Relaxed crystal structures

TlCrAsO6 (C2), relaxed in r2SCAN+U:
{"group": "C2", "cell": {"a": 4.999, "b": 8.509, "c": 4.716, "beta": 91.56}, "sites": [["Tl", "2a", 0, 0, 0], ["Cr", "2b", 0, 0.6709, 0.5], ["As", "2b", 0, 0.3281, 0.5], ["O", "4c", 0.1316, 0.49, 0.7129], ["O", "4c", 0.1788, 0.1855, 0.7191], ["O", "4c", 0.1947, 0.8096, 0.7172]]}
